Relaxed structures from a DFT study of an adlayer of MoCp on Si-terminated Mo3Si(110)

They can include metastable forms and reference structures, such as a clean host or a free molecule. Learned potentials proposed many of the starting structures, and made any amorphous part.

A slab (C15H15Mo51Si24), relaxed in rev-vdW-DF2 with the first 32 atoms held:
105
Lattice="11.9807 0 0 -3.9936 11.2955 0 0 0 27.5" pbc="T T F"
Si 5.99 0 6
Si 9.984 1.412 6
Si 1.997 2.824 6
Si 5.99 4.236 6
Si -1.997 5.648 6
Si 1.997 7.06 6
Si 5.99 8.472 6
Si -1.997 9.884 6
Mo 0.499 0.706 6.865
Mo 3.494 0.706 6.865
Mo -0.499 3.53 6.865
Mo 8.486 3.53 6.865
Mo 4.493 6.354 6.865
Mo 7.488 6.354 6.865
Mo 0.499 9.178 6.865
Mo 3.494 9.178 6.865
Mo 7.987 0.706 7.729
Mo 5.99 2.118 7.729
Mo 3.994 3.53 7.729
Mo 1.997 4.942 7.729
Mo 0 6.354 7.729
Mo -1.997 7.766 7.729
Mo 7.987 9.178 7.729
Mo 5.99 10.589 7.729
Mo 1.498 2.118 8.594
Mo 10.483 2.118 8.594
Mo 6.489 4.942 8.594
Mo 9.485 4.942 8.594
Mo 2.496 7.766 8.594
Mo 5.491 7.766 8.594
Mo -1.498 10.589 8.594
Mo 1.498 10.589 8.594
Si 11.975 0.003 9.424
Si 7.992 2.83 9.45
Si 0.013 4.232 9.435
Si 3.998 5.644 9.423
Si 7.98 7.072 9.434
Si -0.009 8.459 9.428
Si 3.986 1.392 9.451
Si 3.979 9.869 9.452
Mo 6.484 0.697 10.343
Mo 9.429 0.696 10.302
Mo 5.5 3.473 10.3
Mo 2.592 3.567 10.354
Mo 1.459 6.256 10.356
Mo -1.449 6.423 10.359
Mo -2.575 9.108 10.358
Mo 6.494 9.281 10.357
Mo 1.958 0.684 11.107
Mo 0.009 2.126 11.135
Mo 10.024 3.567 11.123
Mo 8.01 4.993 11.121
Mo 5.995 6.364 11.132
Mo 3.985 7.721 11.11
Mo 1.945 9.113 11.135
Mo -0.046 10.52 11.132
Mo 4.519 2.035 12.067
Mo 7.499 2.134 12.052
Mo 0.518 4.839 12.116
Mo 3.618 4.97 12.077
Mo 8.384 7.748 12.118
Mo -0.489 7.774 12.11
Mo 4.407 10.585 12.07
Mo 7.479 10.72 12.079
Si 9.917 1.472 12.762
Si 2.097 2.77 12.754
Si 6.069 4.196 12.758
Si -1.98 5.669 12.77
Si 1.987 7.007 12.766
Si 5.908 8.545 12.751
Si -2.04 9.852 12.769
Si 1.905 11.167 12.844
Mo 3.225 0.544 13.718
Mo 8.619 3.727 13.697
Mo 3.417 8.882 13.718
H 5.215 7.055 15.403
H 1.612 2.47 15.514
C 4.444 7.81 15.543
H -3.183 11.189 15.522
C 1.836 0.243 15.609
C 2.263 1.601 15.579
H 2.563 6.596 15.631
H 5.623 9.726 15.65
C 3.686 1.625 15.727
H 7.163 1.983 15.688
C 9.283 2.74 15.719
C 7.856 2.819 15.695
C 9.802 4.067 15.721
C 7.497 4.206 15.698
H -1.128 4.345 15.735
H 6.485 4.603 15.721
C 8.695 4.975 15.712
H 8.758 6.06 15.723
C 3.046 7.569 15.658
C 4.66 9.222 15.681
H 9.871 1.827 15.753
H 4.311 2.514 15.752
C 2.39 8.824 15.839
C -1.001 10.714 15.792
C 4.127 0.274 15.866
H -1.003 9.63 15.87
C 3.398 9.841 15.864
H 1.321 8.963 15.961
H 3.242 10.908 15.999
H 1.158 11.253 16.021

A slab (C15H15Mo51Si24), relaxed in rev-vdW-DF2 with the first 32 atoms held:
105
Lattice="11.9807 0 0 -3.9936 11.2955 0 0 0 27.5" pbc="T T F"
Si 5.99 0 6
Si 9.984 1.412 6
Si 1.997 2.824 6
Si 5.99 4.236 6
Si -1.997 5.648 6
Si 1.997 7.06 6
Si 5.99 8.472 6
Si -1.997 9.884 6
Mo 0.499 0.706 6.865
Mo 3.494 0.706 6.865
Mo -0.499 3.53 6.865
Mo 8.486 3.53 6.865
Mo 4.493 6.354 6.865
Mo 7.488 6.354 6.865
Mo 0.499 9.178 6.865
Mo 3.494 9.178 6.865
Mo 7.987 0.706 7.729
Mo 5.99 2.118 7.729
Mo 3.994 3.53 7.729
Mo 1.997 4.942 7.729
Mo 0 6.354 7.729
Mo -1.997 7.766 7.729
Mo 7.987 9.178 7.729
Mo 5.99 10.589 7.729
Mo 1.498 2.118 8.594
Mo 10.483 2.118 8.594
Mo 6.489 4.942 8.594
Mo 9.485 4.942 8.594
Mo 2.496 7.766 8.594
Mo 5.491 7.766 8.594
Mo -1.498 10.589 8.594
Mo 1.498 10.589 8.594
Si 11.974 0.003 9.423
Si 7.992 2.831 9.45
Si 0.013 4.233 9.435
Si 3.998 5.644 9.423
Si 7.979 7.072 9.434
Si -0.009 8.459 9.428
Si 3.986 1.393 9.451
Si 3.978 9.869 9.452
Mo 6.484 0.697 10.343
Mo 9.43 0.697 10.302
Mo 5.499 3.473 10.301
Mo 2.591 3.568 10.354
Mo 1.459 6.257 10.357
Mo -1.449 6.423 10.36
Mo -2.575 9.108 10.357
Mo 6.494 9.281 10.357
Mo 1.957 0.684 11.106
Mo 0.009 2.127 11.134
Mo 10.023 3.568 11.123
Mo 8.009 4.993 11.122
Mo 5.994 6.365 11.132
Mo 3.984 7.721 11.111
Mo 1.944 9.114 11.135
Mo -0.047 10.521 11.132
Mo 4.517 2.034 12.069
Mo 7.499 2.134 12.051
Mo 0.517 4.84 12.117
Mo 3.618 4.97 12.078
Mo 8.383 7.748 12.118
Mo -0.489 7.774 12.11
Mo 4.407 10.587 12.068
Mo 7.478 10.721 12.08
Si 9.918 1.473 12.762
Si 2.096 2.771 12.754
Si 6.069 4.195 12.757
Si -1.981 5.67 12.771
Si 1.988 7.008 12.767
Si 5.906 8.545 12.751
Si -2.04 9.851 12.768
Si 1.904 11.168 12.844
Mo 3.21 0.549 13.72
Mo 8.62 3.724 13.697
Mo 3.408 8.896 13.716
H 5.25 7.136 15.428
H 1.592 2.485 15.5
H -3.225 11.211 15.493
C 1.796 0.255 15.593
C 2.235 1.611 15.57
H 2.611 6.6 15.64
C 4.456 7.869 15.554
H 5.577 9.82 15.65
C 3.656 1.623 15.736
H 7.094 2.034 15.683
C 9.239 2.712 15.722
C 7.818 2.844 15.693
C 9.808 4.019 15.725
C 7.51 4.244 15.694
H -1.112 4.258 15.741
H 6.514 4.678 15.713
C 8.736 4.967 15.713
H 8.839 6.049 15.726
C 3.065 7.587 15.664
C 4.63 9.288 15.681
H 9.794 1.778 15.756
H 4.288 2.506 15.769
C 2.371 8.824 15.832
C -1.05 10.717 15.79
C 4.084 0.267 15.878
H 1.296 8.934 15.944
H -1.061 9.633 15.868
C 3.349 9.87 15.854
H 3.161 10.933 15.978
H 1.11 11.237 16.047

A slab (C20H20Mo52Si24), relaxed in rev-vdW-DF2 with the first 32 atoms held:
116
Lattice="11.9807 0 0 -3.9936 11.2955 0 0 0 27.5" pbc="T T F"
Si 5.99 0 6
Si 9.984 1.412 6
Si 1.997 2.824 6
Si 5.99 4.236 6
Si -1.997 5.648 6
Si 1.997 7.06 6
Si 5.99 8.472 6
Si -1.997 9.884 6
Mo 0.499 0.706 6.865
Mo 3.494 0.706 6.865
Mo -0.499 3.53 6.865
Mo 8.486 3.53 6.865
Mo 4.493 6.354 6.865
Mo 7.488 6.354 6.865
Mo 0.499 9.178 6.865
Mo 3.494 9.178 6.865
Mo 7.987 0.706 7.729
Mo 5.99 2.118 7.729
Mo 3.994 3.53 7.729
Mo 1.997 4.942 7.729
Mo 0 6.354 7.729
Mo -1.997 7.766 7.729
Mo 7.987 9.178 7.729
Mo 5.99 10.589 7.729
Mo 1.498 2.118 8.594
Mo 10.483 2.118 8.594
Mo 6.489 4.942 8.594
Mo 9.485 4.942 8.594
Mo 2.496 7.766 8.594
Mo 5.491 7.766 8.594
Mo -1.498 10.589 8.594
Mo 1.498 10.589 8.594
Si 3.977 1.411 9.437
Si 7.998 2.827 9.431
Si -0.01 4.24 9.446
Si 4.008 5.636 9.429
Si 7.97 7.058 9.437
Si 0.011 8.475 9.432
Si 3.984 9.888 9.446
Si -3.979 11.284 9.429
Mo 9.458 0.652 10.312
Mo 6.536 0.754 10.335
Mo 5.449 3.441 10.319
Mo 2.533 3.596 10.348
Mo 1.471 6.3 10.312
Mo -1.451 6.402 10.335
Mo -2.538 9.088 10.319
Mo 6.527 9.244 10.348
Mo 0.007 2.115 11.082
Mo 7.989 4.938 11.114
Mo 4 7.763 11.081
Mo 0.002 10.586 11.114
Mo 1.989 0.673 11.171
Mo 9.986 3.525 11.173
Mo 5.983 6.321 11.171
Mo 1.999 9.173 11.174
Mo 7.535 2.198 12.116
Mo 0.477 4.862 12.095
Mo 3.549 5.017 12.069
Mo -0.452 7.845 12.117
Mo 4.47 10.509 12.096
Mo 7.542 10.665 12.069
Mo 4.413 2.023 12.176
Mo 8.407 7.671 12.175
Si 5.982 4.188 12.741
Si -2.005 9.836 12.741
Si 9.918 1.344 12.769
Si 2.038 2.829 12.798
Si -1.984 5.642 12.776
Si 1.931 6.991 12.768
Si 6.033 8.477 12.798
Si 2.009 11.29 12.775
Mo -0.307 2.811 13.723
Mo 3.689 8.455 13.723
Mo 5.971 2.103 14.205
Mo -2.016 7.753 14.204
H 9.4 3.823 15.385
H 3.993 4.103 15.441
H 1.413 9.461 15.385
H 7.984 9.752 15.439
H 3.247 1.503 15.526
H -0.26 5.25 15.517
H 7.244 7.15 15.532
H 3.73 10.895 15.516
C 10.399 3.426 15.555
C -0.355 4.17 15.601
C 2.413 9.067 15.555
C 3.638 9.815 15.601
C 10.713 2.045 15.724
C 2.731 7.687 15.725
H 9.995 1.229 15.757
C 0.149 1.926 15.844
C 4.218 1.902 15.809
C 0.709 3.24 15.785
C 4.607 3.271 15.778
H 2.015 6.869 15.758
C 4.148 7.572 15.844
C 8.214 7.552 15.812
C 4.704 8.888 15.784
C 8.6 8.921 15.777
H 1.762 3.487 15.887
H 5.756 9.138 15.886
H 0.704 0.999 15.974
H 4.705 6.647 15.975
C 5.96 3.364 16.229
C -2.027 9.018 16.226
C 5.335 1.142 16.276
H 6.543 4.278 16.319
C 9.333 6.795 16.279
H -1.446 9.934 16.312
H 5.348 0.074 16.466
C 6.407 2.051 16.536
H 9.348 5.728 16.472
C -1.576 7.707 16.535
H 7.397 1.786 16.903
H -0.586 7.445 16.902

A slab (C20H20Mo52Si24), relaxed in rev-vdW-DF2 with the first 32 atoms held:
116
Lattice="11.9807 0 0 -3.9936 11.2955 0 0 0 27.5" pbc="T T F"
Si 5.99 0 6
Si 9.984 1.412 6
Si 1.997 2.824 6
Si 5.99 4.236 6
Si -1.997 5.648 6
Si 1.997 7.06 6
Si 5.99 8.472 6
Si -1.997 9.884 6
Mo 0.499 0.706 6.865
Mo 3.494 0.706 6.865
Mo -0.499 3.53 6.865
Mo 8.486 3.53 6.865
Mo 4.493 6.354 6.865
Mo 7.488 6.354 6.865
Mo 0.499 9.178 6.865
Mo 3.494 9.178 6.865
Mo 7.987 0.706 7.729
Mo 5.99 2.118 7.729
Mo 3.994 3.53 7.729
Mo 1.997 4.942 7.729
Mo 0 6.354 7.729
Mo -1.997 7.766 7.729
Mo 7.987 9.178 7.729
Mo 5.99 10.589 7.729
Mo 1.498 2.118 8.594
Mo 10.483 2.118 8.594
Mo 6.489 4.942 8.594
Mo 9.485 4.942 8.594
Mo 2.496 7.766 8.594
Mo 5.491 7.766 8.594
Mo -1.498 10.589 8.594
Mo 1.498 10.589 8.594
Si 0.003 0.027 9.444
Si 4.003 1.423 9.43
Si 0.023 4.239 9.423
Si 3.987 5.631 9.445
Si 7.978 7.044 9.423
Si -0.012 8.469 9.426
Si 8.001 2.85 9.456
Si 3.982 9.881 9.451
Mo 6.547 0.738 10.285
Mo 9.488 0.715 10.343
Mo 1.459 6.285 10.349
Mo -1.456 6.445 10.337
Mo -2.605 9.129 10.329
Mo 6.469 9.224 10.286
Mo 5.489 3.471 10.379
Mo 2.569 3.58 10.404
Mo 2.03 0.714 11.111
Mo 10.05 3.58 11.105
Mo 7.996 4.98 11.149
Mo 5.979 6.338 11.139
Mo 1.952 9.154 11.113
Mo -0.022 10.568 11.111
Mo 0.065 2.183 11.174
Mo 3.966 7.727 11.158
Mo 7.459 10.651 12.041
Mo 4.468 2.002 12.13
Mo 7.602 2.129 12.064
Mo 0.483 4.918 12.069
Mo 8.363 7.731 12.058
Mo -0.511 7.859 12.103
Mo 4.464 10.57 12.051
Mo 3.605 4.993 12.195
Si -1.972 5.722 12.729
Si -2.07 9.898 12.706
Si 2.009 11.281 12.723
Si 10.089 1.518 12.844
Si 6.123 4.148 12.846
Si 1.96 7.083 12.776
Si 5.916 8.514 12.755
Si 2.057 2.749 12.885
Mo 8.84 3.724 13.698
Mo 3.178 9.192 13.729
Mo 0.71 0.643 13.76
Mo 4.106 3.493 14.269
H 3.483 6.389 14.774
C 3.628 5.473 15.333
H -1.861 9.631 15.305
H 6.69 0.451 15.38
H 7.423 9.685 15.366
H 1.557 4.627 15.496
H -1.544 5.741 15.486
H 0.778 9.851 15.539
C -2.475 10.517 15.457
C 8.079 10.535 15.537
C 2.867 10.683 15.536
H -0.831 3.156 15.58
C 10.135 3.53 15.646
C 9.756 4.896 15.562
C 8.334 4.972 15.626
H 7.759 5.892 15.566
C 1.848 9.68 15.631
C 2 0.533 15.743
H 3.043 0.841 15.728
C 2.614 4.551 15.742
C 4.127 10.048 15.695
H 5.098 10.532 15.661
C 8.939 2.753 15.809
H 6.8 3.339 15.836
C 7.837 3.64 15.791
H 5.814 5.562 15.787
C 11.681 0.562 15.893
H 8.864 1.676 15.925
C 4.872 5.036 15.88
C 2.485 8.433 15.879
C 3.895 8.65 15.904
C 0.87 1.358 16.023
H 1.979 7.485 16.031
H 10.667 0.894 16.077
H 4.656 7.9 16.098
H 0.892 2.405 16.302
C 3.242 3.542 16.526
C 4.627 3.835 16.604
H 2.769 2.7 17.017
H 5.349 3.249 17.165

A slab (C20H20Mo52Si24), relaxed in rev-vdW-DF2 with the first 32 atoms held:
116
Lattice="11.9807 0 0 -3.9936 11.2955 0 0 0 27.5" pbc="T T F"
Si 5.99 0 6
Si 9.984 1.412 6
Si 1.997 2.824 6
Si 5.99 4.236 6
Si -1.997 5.648 6
Si 1.997 7.06 6
Si 5.99 8.472 6
Si -1.997 9.884 6
Mo 0.499 0.706 6.865
Mo 3.494 0.706 6.865
Mo -0.499 3.53 6.865
Mo 8.486 3.53 6.865
Mo 4.493 6.354 6.865
Mo 7.488 6.354 6.865
Mo 0.499 9.178 6.865
Mo 3.494 9.178 6.865
Mo 7.987 0.706 7.729
Mo 5.99 2.118 7.729
Mo 3.994 3.53 7.729
Mo 1.997 4.942 7.729
Mo 0 6.354 7.729
Mo -1.997 7.766 7.729
Mo 7.987 9.178 7.729
Mo 5.99 10.589 7.729
Mo 1.498 2.118 8.594
Mo 10.483 2.118 8.594
Mo 6.489 4.942 8.594
Mo 9.485 4.942 8.594
Mo 2.496 7.766 8.594
Mo 5.491 7.766 8.594
Mo -1.498 10.589 8.594
Mo 1.498 10.589 8.594
Si 3.988 1.401 9.437
Si 7.973 2.816 9.429
Si 4.008 5.646 9.431
Si 7.978 7.051 9.436
Si -0.006 8.485 9.43
Si 7.984 11.279 9.429
Si -0.002 4.233 9.456
Si 3.98 9.865 9.458
Mo 9.444 0.649 10.285
Mo 5.433 3.429 10.321
Mo 2.526 3.595 10.339
Mo 1.482 6.331 10.299
Mo -1.445 6.404 10.338
Mo -2.572 9.089 10.322
Mo 6.508 0.738 10.386
Mo 6.512 9.206 10.387
Mo 1.975 0.68 11.113
Mo -0.003 2.086 11.117
Mo 9.956 3.517 11.116
Mo 7.972 4.914 11.112
Mo 4.007 7.744 11.15
Mo 1.971 9.183 11.149
Mo 5.98 6.327 11.15
Mo -0.024 10.57 11.15
Mo 3.503 5 12.043
Mo -0.447 7.793 12.042
Mo 0.489 4.925 12.083
Mo 4.478 10.572 12.077
Mo 4.361 2.005 12.186
Mo 7.51 2.189 12.153
Mo 8.423 7.604 12.184
Mo 7.547 10.631 12.153
Si 9.977 1.401 12.746
Si 5.952 4.209 12.716
Si -2.012 9.836 12.722
Si 1.905 2.838 12.764
Si -1.95 5.566 12.761
Si 1.98 7.036 12.751
Si 5.934 8.505 12.891
Si 2.042 11.26 12.887
Mo -0.654 3.309 13.716
Mo 3.315 8.934 13.706
Mo 5.877 2.211 14.213
Mo 8.102 9.093 14.216
H 3.893 4.315 15.313
H -1.226 7.976 15.342
H 8.643 6.291 15.427
H 3.098 1.743 15.516
H 9.964 1.273 15.603
H 1.049 9.598 15.634
H 0.674 1.366 15.659
C 0.011 2.227 15.691
C 10.567 2.176 15.65
C 4.489 3.491 15.7
C 10.071 3.513 15.693
H 9.022 3.8 15.658
H 1.839 7.02 15.665
H 4.537 6.958 15.69
C 8.647 7.331 15.742
C 2.496 7.887 15.671
C 3.922 7.855 15.7
C -2.222 8.216 15.71
C 2.079 9.249 15.672
C 3.258 10.066 15.736
H 3.288 11.151 15.74
C 4.073 2.136 15.794
C 0.397 3.605 15.796
C -0.783 4.394 15.798
C 4.385 9.211 15.754
H 5.42 9.536 15.77
H 1.415 3.977 15.869
H -0.828 5.477 15.873
C 5.836 3.581 16.169
H 6.433 4.489 16.224
C -2.641 9.482 16.221
C 5.162 1.38 16.327
C 7.533 8.048 16.277
H -2.015 10.366 16.328
H 6.552 7.633 16.484
H 5.14 0.326 16.581
C 6.248 2.278 16.561
C 7.968 9.375 16.576
H 7.223 2.016 16.968
H 7.359 10.172 17

A slab (C20H20Mo52Si24), relaxed in rev-vdW-DF2 with the first 32 atoms held:
116
Lattice="11.9807 0 0 -3.9936 11.2955 0 0 0 27.5" pbc="T T F"
Si 5.99 0 6
Si 9.984 1.412 6
Si 1.997 2.824 6
Si 5.99 4.236 6
Si -1.997 5.648 6
Si 1.997 7.06 6
Si 5.99 8.472 6
Si -1.997 9.884 6
Mo 0.499 0.706 6.865
Mo 3.494 0.706 6.865
Mo -0.499 3.53 6.865
Mo 8.486 3.53 6.865
Mo 4.493 6.354 6.865
Mo 7.488 6.354 6.865
Mo 0.499 9.178 6.865
Mo 3.494 9.178 6.865
Mo 7.987 0.706 7.729
Mo 5.99 2.118 7.729
Mo 3.994 3.53 7.729
Mo 1.997 4.942 7.729
Mo 0 6.354 7.729
Mo -1.997 7.766 7.729
Mo 7.987 9.178 7.729
Mo 5.99 10.589 7.729
Mo 1.498 2.118 8.594
Mo 10.483 2.118 8.594
Mo 6.489 4.942 8.594
Mo 9.485 4.942 8.594
Mo 2.496 7.766 8.594
Mo 5.491 7.766 8.594
Mo -1.498 10.589 8.594
Mo 1.498 10.589 8.594
Si 0.003 0.025 9.444
Si 4.003 1.423 9.429
Si 0.024 4.239 9.423
Si 3.987 5.631 9.445
Si 7.977 7.045 9.424
Si -0.012 8.469 9.426
Si 8.001 2.85 9.456
Si 3.983 9.88 9.451
Mo 6.548 0.737 10.285
Mo 9.488 0.714 10.34
Mo 1.46 6.285 10.349
Mo -1.456 6.444 10.338
Mo -2.604 9.128 10.329
Mo 6.47 9.224 10.289
Mo 5.49 3.471 10.378
Mo 2.569 3.58 10.404
Mo 2.03 0.713 11.11
Mo 10.05 3.579 11.106
Mo 7.997 4.979 11.149
Mo 5.98 6.337 11.139
Mo 1.952 9.152 11.114
Mo -0.021 10.566 11.11
Mo 0.066 2.181 11.174
Mo 3.967 7.726 11.157
Mo 7.461 10.653 12.046
Mo 4.467 2 12.127
Mo 7.601 2.129 12.064
Mo 0.483 4.918 12.068
Mo 8.363 7.731 12.06
Mo -0.511 7.858 12.103
Mo 4.465 10.572 12.051
Mo 3.608 4.991 12.194
Si -1.974 5.721 12.729
Si -2.068 9.896 12.706
Si 2.01 11.279 12.723
Si 10.085 1.513 12.839
Si 6.127 4.144 12.848
Si 1.961 7.082 12.777
Si 5.915 8.515 12.756
Si 2.056 2.751 12.885
Mo 8.84 3.72 13.699
Mo 3.184 9.189 13.728
Mo 0.728 0.636 13.765
Mo 4.113 3.489 14.268
H 3.572 6.405 14.739
C 3.688 5.489 15.306
H -1.788 9.653 15.297
H 6.678 0.441 15.385
H 7.494 9.653 15.375
H -0.802 3.107 15.509
H 1.591 4.705 15.476
H -1.489 5.701 15.476
C -2.42 10.526 15.454
C 8.135 10.515 15.543
C 2.868 10.674 15.537
C 10.171 3.491 15.612
C 9.805 4.861 15.557
H 7.82 5.878 15.631
C 1.862 9.66 15.64
H 0.789 9.818 15.557
H 5.103 10.547 15.644
C 2.03 0.551 15.742
H 3.067 0.879 15.724
C 2.646 4.603 15.727
C 8.386 4.95 15.657
C 4.136 10.054 15.687
C 8.972 2.723 15.795
C 7.879 3.621 15.816
H 5.875 5.518 15.761
C 11.712 0.532 15.906
H 8.89 1.645 15.895
H 6.841 3.329 15.886
C 4.918 5.02 15.86
C 2.515 8.42 15.881
C 3.922 8.653 15.897
C 0.886 1.352 16.032
H 2.022 7.465 16.035
H 10.694 0.844 16.098
H 4.694 7.913 16.086
H 0.889 2.398 16.315
C 3.242 3.585 16.522
C 4.636 3.834 16.596
H 2.743 2.762 17.02
H 5.34 3.229 17.162

A slab (C25H25Mo53Si24), relaxed in rev-vdW-DF2 with the first 32 atoms held:
127
Lattice="11.9807 0 0 -3.9936 11.2955 0 0 0 27.5" pbc="T T F"
Si 5.99 0 6
Si 9.984 1.412 6
Si 1.997 2.824 6
Si 5.99 4.236 6
Si -1.997 5.648 6
Si 1.997 7.06 6
Si 5.99 8.472 6
Si -1.997 9.884 6
Mo 0.499 0.706 6.865
Mo 3.494 0.706 6.865
Mo -0.499 3.53 6.865
Mo 8.486 3.53 6.865
Mo 4.493 6.354 6.865
Mo 7.488 6.354 6.865
Mo 0.499 9.178 6.865
Mo 3.494 9.178 6.865
Mo 7.987 0.706 7.729
Mo 5.99 2.118 7.729
Mo 3.994 3.53 7.729
Mo 1.997 4.942 7.729
Mo 0 6.354 7.729
Mo -1.997 7.766 7.729
Mo 7.987 9.178 7.729
Mo 5.99 10.589 7.729
Mo 1.498 2.118 8.594
Mo 10.483 2.118 8.594
Mo 6.489 4.942 8.594
Mo 9.485 4.942 8.594
Mo 2.496 7.766 8.594
Mo 5.491 7.766 8.594
Mo -1.498 10.589 8.594
Mo 1.498 10.589 8.594
Si 3.998 5.646 9.43
Si 7.975 7.064 9.423
Si 0.009 8.493 9.433
Si -3.971 11.288 9.422
Si 3.979 1.401 9.451
Si 7.967 2.824 9.451
Si 0.006 4.229 9.451
Si 3.978 9.882 9.45
Mo 9.449 0.687 10.279
Mo 5.436 3.455 10.324
Mo 2.529 3.595 10.34
Mo -1.478 6.349 10.29
Mo 1.46 6.329 10.342
Mo 6.535 9.259 10.302
Mo 6.502 0.746 10.415
Mo -2.524 9.074 10.368
Mo 0.011 2.09 11.089
Mo 8.006 4.949 11.126
Mo 5.986 6.347 11.13
Mo 3.983 7.747 11.136
Mo 1.979 0.663 11.167
Mo 9.979 3.518 11.163
Mo 1.998 9.198 11.18
Mo -0.007 10.604 11.19
Mo 3.5 5.032 12.046
Mo -0.453 7.779 12.035
Mo 4.458 10.605 12.049
Mo 0.493 4.882 12.108
Mo 8.41 7.625 12.112
Mo 7.543 10.659 12.059
Mo 4.393 2.033 12.188
Mo 7.517 2.233 12.179
Si 5.924 8.575 12.632
Si 5.961 4.275 12.708
Si 9.944 1.395 12.752
Si 1.993 2.824 12.78
Si -1.911 5.626 12.794
Si 1.978 7.059 12.855
Si -2.084 9.733 12.864
Si 6.057 0.033 12.973
Mo 0.564 9.261 13.626
Mo -0.361 2.973 13.749
Mo 3.372 9.019 13.813
H 7.124 7.011 14.055
Mo 5.897 2.321 14.221
Mo -1.881 7.546 14.489
C 7.909 7.114 14.812
H 8.517 4.976 14.993
H 0.804 8.129 15.146
H 6.011 9.899 15.11
C 8.631 5.997 15.348
H 5.395 7.252 15.381
H 7.857 9.282 15.44
C 5.06 9.485 15.416
H -0.757 10.632 15.382
H 0.999 0.872 15.502
H 3.885 4.265 15.547
C 4.73 8.096 15.537
C 0.388 1.765 15.617
C 8.223 8.274 15.601
H 7.832 0.036 15.707
H 10.28 0.944 15.682
C 10.946 1.802 15.697
C 0.866 3.111 15.732
H 1.905 3.421 15.746
C -0.149 8.448 15.739
C 3.912 10.246 15.739
C 10.543 3.162 15.82
H 3.381 1.618 15.889
C 4.593 3.504 15.87
H 9.515 3.5 15.906
C -0.255 3.973 15.851
H -0.221 5.056 15.925
C 4.334 2.117 16.031
C 3.375 8.013 15.956
H 6.463 4.709 16.147
C 2.868 9.341 16.092
C -0.412 9.864 16.082
C 5.97 3.74 16.162
H 2.832 7.095 16.161
C 5.558 1.486 16.417
C 6.563 2.497 16.509
C 9.395 6.473 16.451
H 1.902 9.624 16.49
C 9.126 7.868 16.608
H 5.672 0.437 16.663
H 7.6 2.341 16.8
C 0.155 7.821 17.037
H -1.934 5.883 17.089
H 0.504 6.795 17.15
H -2.394 8.518 17.344
C -0.348 10.011 17.453
C 0.012 8.748 18.04
H -0.573 10.925 18.003
H 0.161 8.569 19.104

A slab (C25H25Mo53Si24), relaxed in rev-vdW-DF2 with the first 32 atoms held:
127
Lattice="11.9807 0 0 -3.9936 11.2955 0 0 0 27.5" pbc="T T F"
Si 5.99 0 6
Si 9.984 1.412 6
Si 1.997 2.824 6
Si 5.99 4.236 6
Si -1.997 5.648 6
Si 1.997 7.06 6
Si 5.99 8.472 6
Si -1.997 9.884 6
Mo 0.499 0.706 6.865
Mo 3.494 0.706 6.865
Mo -0.499 3.53 6.865
Mo 8.486 3.53 6.865
Mo 4.493 6.354 6.865
Mo 7.488 6.354 6.865
Mo 0.499 9.178 6.865
Mo 3.494 9.178 6.865
Mo 7.987 0.706 7.729
Mo 5.99 2.118 7.729
Mo 3.994 3.53 7.729
Mo 1.997 4.942 7.729
Mo 0 6.354 7.729
Mo -1.997 7.766 7.729
Mo 7.987 9.178 7.729
Mo 5.99 10.589 7.729
Mo 1.498 2.118 8.594
Mo 10.483 2.118 8.594
Mo 6.489 4.942 8.594
Mo 9.485 4.942 8.594
Mo 2.496 7.766 8.594
Mo 5.491 7.766 8.594
Mo -1.498 10.589 8.594
Mo 1.498 10.589 8.594
Si -0.008 0.023 9.435
Si 7.997 2.821 9.424
Si -0.002 4.216 9.429
Si 3.988 5.637 9.445
Si 0.023 8.472 9.434
Si 3.985 9.866 9.445
Si 3.976 1.412 9.46
Si 7.976 7.062 9.452
Mo 9.394 0.631 10.347
Mo 6.476 0.699 10.317
Mo 5.476 3.49 10.315
Mo 1.453 6.263 10.32
Mo -1.453 6.423 10.331
Mo -2.509 9.138 10.294
Mo 6.537 9.243 10.324
Mo 2.536 3.568 10.402
Mo 1.975 0.711 11.139
Mo 7.999 4.958 11.114
Mo 0.001 10.566 11.138
Mo 0.014 2.107 11.164
Mo 9.987 3.505 11.171
Mo 5.969 6.358 11.169
Mo 3.971 7.745 11.155
Mo 1.992 9.169 11.17
Mo 7.508 2.164 12.042
Mo 4.47 2.102 12.097
Mo 0.425 4.805 12.084
Mo 3.526 5.028 12.136
Mo -0.481 7.82 12.064
Mo 8.457 7.782 12.073
Mo 7.546 10.637 12.054
Mo 4.395 10.511 12.178
Si -2.005 5.756 12.745
Si 1.89 7.009 12.724
Si 6.018 8.502 12.727
Si -2.004 9.862 12.726
Si 9.991 1.321 12.775
Si 6.036 4.209 12.815
Si 5.952 0.054 12.858
Si 2.107 2.881 12.966
Mo 8.703 3.573 13.587
Mo 3.279 0.479 13.724
Mo 7.613 5.991 13.835
H 4.69 6.018 14.208
Mo 8.044 0.938 14.318
Mo 1.795 5.18 14.427
H -0.741 4.511 14.595
H 0.321 2.096 14.947
C 3.898 5.817 14.93
H 3.015 7.869 15.199
H 1.094 9.952 15.319
H 4.189 3.655 15.432
H 8.069 8.566 15.445
H -1.47 9.215 15.385
H 10.744 0.149 15.468
C -0.175 4.218 15.494
H -1.961 6.702 15.5
C 3.028 6.817 15.48
H 4.885 9.496 15.456
C -1.106 10.233 15.503
C 0.259 10.623 15.497
C 3.675 4.591 15.639
C 8.959 6.52 15.645
C 7.937 7.502 15.622
C 2.094 0.099 15.747
C 0.148 2.824 15.739
H 1.011 0.127 15.818
C 9.713 0.253 15.797
C 4.311 0.74 15.778
C 4.736 10.517 15.793
C 2.977 1.204 15.929
H 5.214 1.337 15.851
C 8.348 5.238 15.877
C 6.691 6.846 15.862
H 5.721 7.329 15.924
C 6.94 5.459 16.035
H 2.651 2.214 16.145
H 8.892 4.317 16.11
C 9.127 1.44 16.343
H 6.198 4.698 16.252
C 3.536 11.065 16.332
C 2.256 6.194 16.5
H 2.613 10.526 16.514
H 9.671 2.351 16.572
C 2.657 4.828 16.598
C 7.775 1.132 16.666
C -0.461 4.789 16.796
H -0.767 5.813 16.994
H 7.06 1.82 17.114
C 0.144 2.602 17.107
H 1.485 6.669 17.1
H 2.191 4.093 17.251
H 0.37 1.665 17.615
C -0.246 3.819 17.76
H -0.344 3.956 18.837
